Relaxed structures: P4132 Nb3Al2C(110) on Pm-3m BaSnO3(110)

1 cell of Nb3Al2C(110) on 3 of BaSnO3(110), with [001] along [1-11]; the film is strained by +0.9% and +0.9% in the plane and −0.4% along its normal. The learned potential PET-MAD placed the film on the substrate, for up to three pairs of terminations. DFT then relaxed up to 6 Å on each side of the interface, with the rest of the substrate held and the rest of the film rigid, and the same atoms of each slab alone.

The interface (24 Al, 21 Ba, 12 C, 36 Nb, 63 O and 21 Sn atoms), relaxed in r2SCAN+rVV10:
177
Lattice="4.1233 5.8312 0 -8.2465 5.8312 0 0 0 50.4" pbc="T T F"
O -6.184 4.471 7.378
O -2.061 4.47 7.378
O 2.063 4.471 7.378
Ba -4.122 5.684 8.386
Ba 0.001 5.684 8.386
Ba -4.122 11.515 8.386
O 0.001 2.621 8.53
O -4.122 8.452 8.53
O 0.001 8.452 8.53
Sn -2.06 2.974 8.627
Sn 2.063 2.974 8.627
Sn -2.06 8.805 8.627
O -6.185 7.136 9.825
O -2.061 7.136 9.825
O 2.062 7.136 9.825
O -2.065 4.23 10.198
O 2.058 4.23 10.198
O -2.065 10.061 10.198
O -0.001 0.017 11.457
Ba -0.002 2.889 11.507
Sn -6.185 5.826 11.461
O -4.124 5.848 11.457
Sn -2.062 5.826 11.461
O -0.001 5.848 11.457
Sn 2.061 5.826 11.461
Ba -4.126 8.72 11.507
Ba -0.003 8.72 11.507
O -2.062 1.458 12.93
O -6.185 4.373 12.93
O -2.062 4.373 12.93
O 2.062 4.373 12.93
O -6.185 7.289 12.93
O -2.062 7.289 12.93
Ba 0 0 14.387
O -4.123 2.916 14.387
Sn -2.062 2.916 14.387
O 0 2.916 14.387
Sn 2.062 2.916 14.387
Ba -4.123 5.831 14.387
Ba 0 5.831 14.387
O -4.123 8.747 14.387
Sn -2.062 8.747 14.387
O -2.062 1.458 15.845
O -6.185 4.373 15.845
O -2.062 4.373 15.845
O 2.062 4.373 15.845
O -6.185 7.289 15.845
O -2.062 7.289 15.845
O 0 0 17.303
Ba -4.123 2.916 17.303
Ba 0 2.916 17.303
Sn -6.185 5.831 17.303
O -4.123 5.831 17.303
Sn -2.062 5.831 17.303
O 0 5.831 17.303
Sn 2.062 5.831 17.303
Ba -4.123 8.747 17.303
O -2.062 1.458 18.761
O -6.185 4.373 18.761
O -2.062 4.373 18.761
O 2.062 4.373 18.761
O -6.185 7.289 18.761
O -2.062 7.289 18.761
Ba 0 0 20.219
O -4.123 2.916 20.219
Sn -2.062 2.916 20.219
O 0 2.916 20.219
Sn 2.062 2.916 20.219
Ba -4.123 5.831 20.219
Ba 0 5.831 20.219
O -4.123 8.747 20.219
Sn -2.062 8.747 20.219
O -2.062 1.458 21.677
O -6.185 4.373 21.677
O -2.062 4.373 21.677
O 2.062 4.373 21.677
O -6.185 7.289 21.677
O -2.062 7.289 21.677
Ba -0.017 2.914 23.024
O -0.012 0.037 23.144
O -4.108 5.749 23.056
Sn -2.056 5.815 23.103
O 0.028 5.848 23.111
Sn 2.068 5.838 23.145
Sn -6.169 5.856 23.143
Ba -4.015 8.749 23.16
Ba -0.125 8.782 23.22
O -2.154 7.199 24.546
O -1.884 4.344 24.632
O -6.22 4.507 24.62
O -5.957 7.372 24.593
O -1.992 1.426 24.668
O 2.034 4.433 24.72
Ba -4.04 5.902 25.83
Ba -0.16 6.137 25.855
O -3.999 3.051 25.998
Ba -4.041 11.383 25.982
Sn -1.913 2.917 26.139
Sn 1.598 2.911 26.08
O -4.998 9.242 27.23
Sn -1.145 9.068 27.527
O -2.071 5.364 27.73
O 0.609 4.549 27.754
O 3.373 6.22 28.421
O -4.421 6.761 28.352
Al -4.666 8.527 28.826
Al -2.665 6.534 28.921
Nb -0.934 4.212 29.03
Nb 1.863 5.193 29.093
Al -0.28 1.374 29.878
Nb -5.688 6.098 29.932
Al 1.134 7.921 29.944
Nb -1.61 8.919 30.055
C 0.418 4.587 30.601
Al -3.373 4.577 30.811
Al -3.984 10.384 30.76
Nb 1.849 2.852 31.103
Nb -1.021 6.258 31.169
Nb -3.71 7.482 31.56
Nb -0.958 3.379 31.937
Nb 1.795 5.752 31.921
C -5.771 6.72 31.957
C -1.654 8.215 32.049
Nb -5.761 4.583 32.482
Nb 0.398 0.892 32.781
Nb 0.424 8.257 32.798
C -1.64 1.653 33.164
Al -4.524 9.768 33.228
Al -2.878 5.208 33.26
Al 1.22 3.516 33.902
Al -0.365 5.606 33.911
Nb -5.122 7.016 34.058
Nb -2.306 7.976 34.089
Nb -1.642 3.135 34.858
Nb 2.478 6.004 34.856
Al -4.513 4.16 35.004
Al -7.024 4.983 35
Al 0.775 1.65 35.703
C -3.708 7.484 35.711
Al 0.059 7.492 35.703
Nb -2.316 5.792 36.112
Nb -5.096 9.179 36.116
Nb 0.42 4.57 36.511
C -1.641 3.842 36.954
C 2.48 5.302 36.953
Nb -5.1 6.287 36.954
Nb -2.315 8.686 36.953
Nb -1.642 1.656 37.394
Nb -3.705 3.819 37.793
Nb -3.706 11.15 37.799
Al 1.236 2.292 38.196
C -5.767 4.567 38.192
Al -0.401 6.849 38.193
Al -2.902 6.451 38.912
Al -4.509 8.519 38.916
Nb -0.943 4.069 39.038
Nb 1.776 5.071 39.037
Nb -5.764 6.046 39.838
Nb -1.65 8.924 39.841
Al -2.901 2.07 39.946
Al -0.389 1.24 39.95
Al -3.363 4.561 40.648
Al -4.049 10.41 40.65
C 0.416 4.567 40.819
Nb 1.803 2.871 41.081
Nb -0.969 6.264 41.076
Nb -3.709 7.484 41.561
Nb -1.037 3.313 41.895
Nb 1.871 5.822 41.894
C -5.807 6.791 42.009
C -1.607 8.166 42.013
Nb -5.777 4.562 42.297
Nb 0.396 0.85 42.605
Nb 0.438 8.285 42.604
C -1.651 1.651 43.029
Al -2.828 5.131 43.068
Al -4.579 9.835 43.068

The strained slab of P4132 Nb3Al2C(110) alone (24 Al, 12 C and 36 Nb atoms), relaxed in r2SCAN+rVV10:
72
Lattice="4.1233 5.8312 0 -8.2465 5.8312 0 0 0 28" pbc="T T F"
Al -2.72 6.588 6.956
Al -4.457 8.54 6.956
Nb -0.729 4.031 7.202
Nb 1.801 5.265 7.201
Nb -5.728 6.163 7.936
Nb -1.445 8.963 7.935
Al -0.248 1.359 7.967
Al -2.803 2.107 7.968
Al -3.253 4.657 8.603
Al -3.921 10.471 8.602
C 0.535 4.649 8.711
Nb 1.932 2.914 9.061
Nb -0.86 6.384 9.061
Nb -3.588 7.564 9.511
Nb -0.868 3.465 9.92
Nb 1.94 5.831 9.92
C -5.632 6.806 9.93
C -1.543 8.322 9.931
Nb -5.649 4.649 10.388
Nb 0.526 0.975 10.771
Nb 0.546 8.323 10.772
C -1.526 1.733 11.156
Al -2.775 5.279 11.161
Al -4.4 9.848 11.16
Al 1.342 3.599 11.871
Al -0.27 5.699 11.871
Nb -4.992 7.083 12.012
Nb -2.185 8.046 12.013
Nb -1.523 3.214 12.815
Nb 2.597 6.082 12.813
Al -4.395 4.239 12.961
Al -6.905 5.062 12.957
Al 0.893 1.729 13.661
C -3.59 7.563 13.668
Al 0.178 7.57 13.66
Nb -2.197 5.871 14.069
Nb -4.977 9.258 14.073
Nb 0.538 4.649 14.469
C -1.523 3.921 14.911
C 2.598 5.38 14.911
Nb -4.981 6.366 14.911
Nb -2.196 8.764 14.91
Nb -1.523 1.735 15.351
Nb -3.586 3.898 15.75
Nb -3.587 11.229 15.756
C -5.648 4.646 16.149
Al 1.354 2.37 16.154
Al -0.283 6.927 16.151
Al -2.783 6.529 16.869
Al -4.39 8.597 16.873
Nb -0.824 4.147 16.995
Nb 1.894 5.149 16.994
Nb -5.645 6.124 17.795
Nb -1.532 9.002 17.798
Al -0.27 1.319 17.908
Al -2.782 2.148 17.903
Al -3.244 4.639 18.605
Al -3.931 10.489 18.608
C 0.535 4.646 18.776
Nb 1.921 2.95 19.038
Nb -0.85 6.343 19.033
Nb -3.59 7.563 19.518
Nb -0.918 3.392 19.853
Nb 1.99 5.901 19.851
C -5.688 6.87 19.966
C -1.488 8.245 19.97
Nb -5.658 4.641 20.254
Nb 0.515 0.929 20.562
Nb -3.567 2.533 20.561
C -1.532 1.73 20.986
Al -2.709 5.21 21.026
Al -4.46 9.914 21.026

The interface (24 Al, 21 Ba, 12 C, 36 Nb, 63 O and 21 Sn atoms), relaxed in r2SCAN+rVV10:
177
Lattice="4.1233 5.8312 0 -8.2465 5.8312 0 0 0 50.4" pbc="T T F"
O -6.184 4.471 7.666
O -2.061 4.47 7.666
O 2.063 4.471 7.666
Ba -4.122 5.684 8.675
Ba 0.001 5.684 8.675
Ba -4.122 11.515 8.675
O 0.001 2.621 8.818
O -4.122 8.452 8.818
O 0.001 8.452 8.818
Sn -2.06 2.974 8.915
Sn 2.063 2.974 8.915
Sn -2.06 8.805 8.915
O -6.185 7.136 10.114
O -2.061 7.136 10.114
O 2.062 7.136 10.114
O -2.065 4.23 10.486
O 2.058 4.23 10.486
O -2.065 10.061 10.486
O -0.001 0.017 11.745
Sn -6.185 5.826 11.749
O -4.124 5.848 11.745
Sn -2.062 5.826 11.749
O -0.001 5.848 11.745
Sn 2.061 5.826 11.749
Ba -0.002 2.889 11.796
Ba -4.126 8.72 11.796
Ba -0.003 8.72 11.796
O -2.062 1.458 13.219
O -6.185 4.373 13.219
O -2.062 4.373 13.219
O 2.062 4.373 13.219
O -6.185 7.289 13.219
O -2.062 7.289 13.219
Ba 0 0 14.676
O -4.123 2.916 14.676
Sn -2.062 2.916 14.676
O 0 2.916 14.676
Sn 2.062 2.916 14.676
Ba -4.123 5.831 14.676
Ba 0 5.831 14.676
O -4.123 8.747 14.676
Sn -2.062 8.747 14.676
O -2.062 1.458 16.134
O -6.185 4.373 16.134
O -2.062 4.373 16.134
O 2.062 4.373 16.134
O -6.185 7.289 16.134
O -2.062 7.289 16.134
O 0 0 17.592
Ba -4.123 2.916 17.592
Ba 0 2.916 17.592
Sn -6.185 5.831 17.592
O -4.123 5.831 17.592
Sn -2.062 5.831 17.592
O 0 5.831 17.592
Sn 2.062 5.831 17.592
Ba -4.123 8.747 17.592
O -2.062 1.458 19.05
O -6.185 4.373 19.05
O -2.062 4.373 19.05
O 2.062 4.373 19.05
O -6.185 7.289 19.05
O -2.062 7.289 19.05
Ba 0 0 20.507
O -4.123 2.916 20.507
Sn -2.062 2.916 20.507
O 0 2.916 20.507
Sn 2.062 2.916 20.507
Ba -4.123 5.831 20.507
Ba 0 5.831 20.507
O -4.123 8.747 20.507
Sn -2.062 8.747 20.507
O -2.062 1.458 21.965
O -6.185 4.373 21.965
O -2.062 4.373 21.965
O 2.062 4.373 21.965
O -6.185 7.289 21.965
O -2.062 7.289 21.965
Ba 0.026 2.926 23.416
Sn -6.19 5.84 23.443
Sn -2.054 5.832 23.409
O -0.002 5.842 23.396
Sn 2.056 5.822 23.4
O -4.123 5.872 23.423
Ba -4.117 8.749 23.391
Ba -0.035 8.753 23.418
O -4.125 11.623 23.423
O -2.111 4.327 24.845
O -2.016 1.44 24.877
O 1.994 4.441 24.929
O -1.985 7.245 24.948
O -6.325 7.317 24.925
O -6.087 4.411 24.99
O -4.106 8.755 25.991
Ba -4.082 5.881 26.159
Ba -0.031 5.892 26.243
Ba -4.13 11.599 26.198
Sn -2.04 2.883 26.304
O -0.039 3.167 26.523
Sn -2.141 8.726 26.548
Sn -6.113 8.794 26.46
O 0.024 8.721 26.56
O -6.189 6.146 27.745
O -2.143 4.776 27.78
O 0.739 5.062 28.559
Nb -3.549 2.935 28.775
Nb -0.607 3.522 28.783
Al -5.481 5.03 28.997
Al -6.942 7.253 28.975
Al -2.716 5.531 29.39
Al -1.253 0.954 29.567
C -4.154 9.029 29.802
Nb 2.052 3.994 29.862
Nb -2.089 8.274 29.873
Nb 0.052 6.128 30.293
C 0.018 3.912 30.81
Nb -4.773 7.239 30.755
C -0.036 8.29 30.754
Nb -3.459 10.807 30.773
Nb -2.068 3.185 31.235
Nb -4.795 4.405 31.624
Nb 0.699 1.993 31.654
Al -2.418 6.094 31.99
Al 2.424 6.135 32.028
C -6.175 6.107 32.062
Al -2.85 8.61 32.728
Al -5.375 9.457 32.721
Nb 0.011 4.652 32.874
Nb -0.009 7.604 32.87
Nb -7.577 5.623 33.677
Nb -4.782 6.624 33.67
Al -1.248 2.167 33.823
Al -2.863 4.256 33.818
Al 1.256 2.577 34.517
Al -5.368 3.849 34.517
C 0.004 6.126 34.525
Nb 2.064 5.383 34.93
Nb -2.055 6.875 34.926
Nb -4.119 9.046 35.326
Nb -0.66 4.415 35.768
C -4.119 6.861 35.768
Nb 0.672 7.84 35.767
C -4.116 11.233 35.768
Nb -6.179 6.131 36.208
Nb -0.664 1.519 36.613
Nb -3.452 4.908 36.607
C -2.058 3.214 37.008
Al 1.709 3.215 37.019
Al -1.698 9.042 37.014
Al 1.26 5.717 37.722
Al -1.252 6.541 37.72
Nb -4.13 7.556 37.863
Nb -4.105 10.53 37.864
Nb -3.459 2.744 38.666
Nb -0.653 3.68 38.669
Al -5.367 5.083 38.778
Al -6.994 7.172 38.784
Al -1.245 0.902 39.537
Al -2.867 5.523 39.534
C -4.12 9.04 39.471
Nb 2.057 3.938 39.86
Nb -2.051 8.318 39.856
Nb 0.003 6.126 40.228
C -0.002 3.987 40.744
C 0.006 8.268 40.738
Nb -4.658 7.44 40.88
Nb -3.584 10.644 40.876
Nb -2.061 3.205 41.182
Nb 0.69 2 41.456
Nb -4.805 4.425 41.452
C -6.182 6.126 41.522
Al -2.417 6.018 42.14
Al 2.426 6.225 42.136
Nb 0.15 4.702 42.676
Nb -0.132 7.543 42.667
Al -2.755 8.664 42.65
Al -5.479 9.417 42.656

The strained slab of P4132 Nb3Al2C(110) alone (24 Al, 12 C and 36 Nb atoms), relaxed in r2SCAN+rVV10:
72
Lattice="4.1233 5.8312 0 -8.2465 5.8312 0 0 0 26.88" pbc="T T F"
Nb -3.439 2.867 6.548
Nb -0.693 3.607 6.547
Al -5.349 5.014 6.533
Al -7.029 7.291 6.534
Al -2.756 5.558 7.072
Al 2.746 6.747 7.071
C -4.128 9.069 7.575
Nb 2.043 3.95 7.716
Nb -2.052 8.356 7.715
Nb -0.005 6.153 7.959
Nb -4.816 7.248 8.353
Nb -3.439 10.889 8.351
C -0.056 3.966 8.471
C 0.046 8.34 8.472
Nb -2.067 3.237 8.981
Nb 0.705 2.034 9.315
Nb -4.837 4.44 9.315
Al -2.446 6.145 9.664
C -6.189 6.153 9.695
Al 2.437 6.161 9.664
Al -2.881 8.648 10.409
Al -5.375 9.49 10.409
Nb 0.03 4.676 10.531
Nb -0.038 7.628 10.532
Nb -7.578 5.642 11.325
Nb -4.801 6.664 11.326
Al -1.259 2.184 11.502
Al -2.872 4.29 11.501
Al 1.246 2.601 12.185
Al -5.377 3.874 12.185
C -0.005 6.15 12.193
Nb 2.055 5.407 12.598
Nb -2.065 6.899 12.594
Nb -4.129 9.071 12.994
Nb -0.67 4.439 13.436
C -4.128 6.885 13.436
Nb 0.663 7.864 13.435
C -4.126 11.257 13.435
Nb -6.189 6.156 13.876
Nb -0.673 1.543 14.281
Nb -3.462 4.932 14.275
C -2.067 3.238 14.676
Al 1.699 3.239 14.686
Al -1.708 9.067 14.682
Al 1.25 5.741 15.39
Al -1.261 6.566 15.388
Nb -4.14 7.58 15.531
Nb -4.115 10.554 15.532
Nb -3.469 2.768 16.333
Nb -0.663 3.704 16.337
Al -5.377 5.108 16.446
Al -7.004 7.196 16.451
C -4.129 9.064 17.139
Al -1.255 0.927 17.205
Al -2.877 5.548 17.202
Nb 2.048 3.962 17.528
Nb -2.06 8.342 17.523
Nb -0.007 6.151 17.896
C -0.012 4.012 18.412
C -0.003 8.292 18.406
Nb -4.668 7.464 18.548
Nb -3.593 10.669 18.544
Nb -2.071 3.23 18.85
Nb 0.681 2.025 19.124
Nb -4.814 4.449 19.119
C -6.191 6.15 19.19
Al -2.426 6.042 19.808
Al 2.416 6.25 19.804
Nb 0.141 4.726 20.344
Nb -0.142 7.568 20.335
Al -2.765 8.689 20.318
Al -5.489 9.442 20.323

The interface (24 Al, 21 Ba, 12 C, 36 Nb, 63 O and 21 Sn atoms), relaxed in r2SCAN+rVV10:
177
Lattice="4.1233 5.8312 0 -8.2465 5.8312 0 0 0 50.4" pbc="T T F"
O -6.184 4.471 7.645
O -2.061 4.47 7.645
O 2.063 4.471 7.645
Ba -4.122 5.684 8.654
Ba 0.001 5.684 8.654
Ba -4.122 11.515 8.654
O 0.001 2.621 8.797
O -4.122 8.452 8.797
O 0.001 8.452 8.797
Sn -2.06 2.974 8.895
Sn 2.063 2.974 8.895
Sn -2.06 8.805 8.895
O -6.185 7.136 10.093
O -2.061 7.136 10.093
O 2.062 7.136 10.093
O -2.065 4.23 10.466
O 2.058 4.23 10.466
O -2.065 10.061 10.466
O -0.001 0.017 11.725
Sn -6.185 5.826 11.729
O -4.124 5.848 11.725
Sn -2.062 5.826 11.729
O -0.001 5.848 11.725
Sn 2.061 5.826 11.729
Ba -0.002 2.889 11.775
Ba -4.126 8.72 11.775
Ba -0.003 8.72 11.775
O -2.062 1.458 13.197
O -6.185 4.373 13.197
O -2.062 4.373 13.197
O 2.062 4.373 13.197
O -6.185 7.289 13.197
O -2.062 7.289 13.197
Ba 0 0 14.655
O -4.123 2.916 14.655
Sn -2.062 2.916 14.655
O 0 2.916 14.655
Sn 2.062 2.916 14.655
Ba -4.123 5.831 14.655
Ba 0 5.831 14.655
O -4.123 8.747 14.655
Sn -2.062 8.747 14.655
O -2.062 1.458 16.113
O -6.185 4.373 16.113
O -2.062 4.373 16.113
O 2.062 4.373 16.113
O -6.185 7.289 16.113
O -2.062 7.289 16.113
O 0 0 17.571
Ba -4.123 2.916 17.571
Ba 0 2.916 17.571
Sn -6.185 5.831 17.571
O -4.123 5.831 17.571
Sn -2.062 5.831 17.571
O 0 5.831 17.571
Sn 2.062 5.831 17.571
Ba -4.123 8.747 17.571
O -2.062 1.458 19.029
O -6.185 4.373 19.029
O -2.062 4.373 19.029
O 2.062 4.373 19.029
O -6.185 7.289 19.029
O -2.062 7.289 19.029
Ba 0 0 20.486
O -4.123 2.916 20.486
Sn -2.062 2.916 20.486
O 0 2.916 20.486
Sn 2.062 2.916 20.486
Ba -4.123 5.831 20.486
Ba 0 5.831 20.486
O -4.123 8.747 20.486
Sn -2.062 8.747 20.486
O -2.062 1.458 21.944
O -6.185 4.373 21.944
O -2.062 4.373 21.944
O 2.062 4.373 21.944
O -6.185 7.289 21.944
O -2.062 7.289 21.944
Ba -4.11 8.767 23.301
Ba -4.122 2.927 23.397
Ba 0.007 2.911 23.388
Sn -6.185 5.833 23.415
Sn -2.043 5.831 23.383
O -0.005 5.848 23.353
Sn 2.057 5.822 23.418
O -4.105 5.871 23.354
O -4.123 11.66 23.48
O -2.021 4.371 24.932
O 1.806 4.397 24.896
O -6.202 7.339 24.901
O -1.954 7.295 24.879
O 2.015 7.273 24.9
O -5.974 4.441 24.953
O -4.068 9.261 25.786
Ba -4.151 5.976 26.039
Ba -0.073 5.754 26.157
Ba -8.086 5.994 26.347
Sn -5.911 8.877 26.421
Sn -2.086 2.836 26.516
Sn -2.189 8.712 26.481
O -4.175 3.4 26.814
O 0.321 2.986 26.935
O 2.398 4.779 27.802
O -2.794 5.421 28.168
C -5.355 7.951 28.38
Al -4.064 4.096 28.515
O -5.704 4.857 28.594
Al 1.655 5.971 28.887
Nb 0.656 3.131 29.017
Nb -3.259 7.365 29.171
Nb -1.183 5.333 29.518
Nb -4.832 9.76 29.741
C -1.264 3.008 29.772
Nb -6.009 6.499 29.783
C -1.239 7.538 29.758
Nb 0.796 8.098 30.35
Nb -1.984 9.402 30.646
Nb -0.551 1.084 30.717
C -3.404 10.992 30.923
Al -3.707 5.231 31.138
Al 1.155 5.175 31.213
Al 1.611 2.696 31.772
Al -4.162 7.743 31.785
Nb -1.29 3.748 31.943
Nb -1.293 6.715 31.941
Nb -6.106 5.753 32.685
Nb -4.722 10.535 32.716
Al -4.16 3.351 32.875
Al 1.6 7.103 32.892
Al -0.023 1.671 33.565
C -1.291 5.224 33.57
Al -2.545 8.781 33.558
Nb 0.768 4.474 33.979
Nb -3.352 5.966 33.975
Nb -5.415 8.137 34.374
Nb -1.957 3.506 34.817
C 2.834 4.492 34.816
C -5.415 5.951 34.817
Nb -0.624 6.931 34.816
Nb -3.352 11.053 35.257
Nb -4.749 3.998 35.656
Nb 2.163 6.441 35.662
Al 0.412 2.306 36.067
Al -2.995 8.133 36.063
C 0.769 8.136 36.057
Al -0.037 4.807 36.77
Al -2.548 5.632 36.769
Nb -5.418 6.657 36.913
Nb -5.407 9.613 36.913
Nb -1.95 2.799 37.701
Nb -0.63 7.636 37.699
Al -0.034 0.443 37.847
Al -2.548 9.996 37.844
Al -4.166 4.596 38.555
Al 1.584 5.842 38.558
C -5.416 8.133 38.576
Nb 0.779 3.047 38.95
Nb -3.365 7.392 38.946
Nb -1.291 5.218 39.337
C -1.303 3.054 39.784
Nb -6.097 6.396 39.811
C -1.284 7.381 39.779
Nb -4.731 9.872 39.813
Nb 0.769 8.131 40.193
Nb -0.636 1.113 40.667
Nb -1.947 9.322 40.662
Al -3.673 5.223 41.078
Al 1.09 5.21 41.083
C -3.352 11.049 41.054
Al 1.558 2.671 41.812
Nb -1.213 3.693 41.783
Nb -1.368 6.736 41.776
Al -4.146 7.756 41.804
Nb -6.14 5.793 42.529
Nb -4.686 10.456 42.525
Al -4.199 3.306 42.752
Al 1.618 7.136 42.755

The strained slab of P4132 Nb3Al2C(110) alone (24 Al, 12 C and 36 Nb atoms), relaxed in r2SCAN+rVV10:
72
Lattice="4.1233 5.8312 0 -8.2465 5.8312 0 0 0 28" pbc="T T F"
Al -4.111 4.717 6.975
Al 1.668 5.793 6.976
C -5.345 8.171 7.075
Nb 0.856 3.151 7.462
Nb -3.298 7.358 7.462
Nb -1.22 5.256 7.736
C -1.205 3.021 7.998
C -1.238 7.49 7.997
Nb -5.986 6.482 8.108
Nb -4.703 9.859 8.108
Nb -3.283 2.338 8.471
Nb -0.538 1.128 8.945
Nb -1.905 9.383 8.945
C -7.406 5.255 9.266
Al 1.188 5.244 9.404
Al -3.631 5.267 9.404
Al 1.651 2.752 10.088
Al -4.094 7.758 10.087
Nb -1.207 3.772 10.19
Nb -1.236 6.737 10.189
Nb -6.027 5.76 10.996
Nb -4.662 10.581 10.995
Al -4.089 3.371 11.121
Al 1.648 7.138 11.123
Al 0.022 1.697 11.845
C -1.221 5.254 11.826
Al -2.463 8.813 11.843
Nb -3.281 6.001 12.246
Nb 0.838 4.509 12.25
Nb -5.345 8.172 12.646
Nb -1.886 3.541 13.088
C 2.904 4.527 13.088
C -5.345 5.987 13.088
Nb -0.554 6.966 13.087
Nb -7.405 5.257 13.528
Nb -4.678 4.033 13.927
Nb 2.234 6.476 13.933
C -3.284 2.34 14.328
Al 0.483 2.341 14.339
Al -2.924 8.168 14.335
Al 0.034 4.843 15.042
Al -2.478 5.667 15.04
Nb -5.348 6.692 15.184
Nb -5.337 9.648 15.184
Nb -1.88 2.834 15.972
Nb -0.56 7.671 15.97
Al 0.036 0.478 16.118
Al -2.477 10.031 16.115
Al -4.095 4.631 16.826
Al 1.654 5.877 16.829
C -5.346 8.168 16.848
Nb 0.85 3.082 17.221
Nb -3.294 7.427 17.218
Nb -1.221 5.253 17.609
C -1.232 3.089 18.055
Nb -6.026 6.431 18.083
C -1.213 7.416 18.05
Nb -4.661 9.908 18.084
Nb -3.284 2.335 18.465
Nb -0.566 1.148 18.938
Nb -1.876 9.357 18.933
C -7.404 5.253 19.325
Al -3.602 5.259 19.35
Al 1.16 5.245 19.354
Nb -1.298 6.771 20.047
Al 1.628 2.706 20.083
Nb -1.143 3.728 20.055
Al -4.076 7.791 20.075
Nb -6.069 5.828 20.801
Nb -4.616 10.491 20.796
Al -4.128 3.341 21.023
Al 1.689 7.171 21.027
